Relaxed point defects in ThSnPt (F-43m)

Each is one defect in a periodic cell, named by the atoms that it adds and removes. Nearby atoms may have rearranged, and its site needn't be the most stable one. Unless it was free, the lattice is the bulk crystal's, which may come from another functional.

One Pt vacancy (Pt19Sn20Th20), relaxed in r2SCAN:
59
Lattice="-3.3983 6.7967 10.195 10.195 6.7967 3.3983 3.3983 6.7967 -10.195" pbc="T T T"
Th 3.497 6.896 -10.095
Sn 3.375 6.769 -6.769
Sn 6.825 10.223 -6.773
Pt 1.716 8.534 -5.109
Pt 11.916 11.91 -5.129
Th 3.399 6.789 -3.394
Sn 3.393 10.194 -3.434
Th 6.797 10.197 -3.4
Sn 10.197 10.19 -3.407
Th 10.196 13.592 -3.398
Pt 1.73 5.082 -1.678
Pt 5.098 8.493 -1.716
Pt 1.661 11.908 -1.683
Pt 8.496 11.894 -1.699
Sn 3.391 6.761 0.003
Th 6.794 6.792 -0.009
Sn 0.003 10.231 0.007
Th 3.398 10.183 -0.013
Sn 6.795 10.19 0.009
Th 10.194 10.197 0.001
Sn 3.422 13.566 -0.028
Th 6.795 13.592 -0.001
Sn 10.204 13.599 0.002
Th 10.186 16.997 0.003
Th 3.298 3.299 0.099
Pt 5.081 5.084 1.661
Pt 1.699 8.496 1.699
Pt 8.507 8.458 1.716
Pt 5.076 11.91 1.73
Pt 8.479 15.295 1.698
Th 0.1 3.299 3.3
Th 3.3 13.692 3.298
Sn 0.007 6.761 3.395
Th 3.411 6.809 3.398
Sn 6.832 6.798 3.393
Th 0 10.183 3.411
Sn 3.395 10.231 3.391
Th 6.793 10.202 3.399
Sn 10.167 10.223 3.375
Sn 6.761 13.595 3.404
Th 10.182 13.605 3.399
Th 6.801 16.999 3.398
Pt 1.668 5.082 5.076
Pt -1.7 8.493 5.114
Pt 5.114 8.499 5.098
Pt 1.737 11.908 5.081
Pt 8.512 11.88 5.135
Pt 5.086 15.254 5.08
Th -0.001 6.789 6.793
Sn 3.39 6.802 6.795
Sn 0.005 10.194 6.832
Th 3.407 10.2 6.794
Sn 6.837 10.192 6.799
Sn 3.4 13.597 6.756
Th 6.8 13.588 6.806
Pt 1.682 8.534 8.507
Pt 5.097 11.894 8.496
Sn 3.358 10.192 10.193
Sn 6.795 13.597 10.235
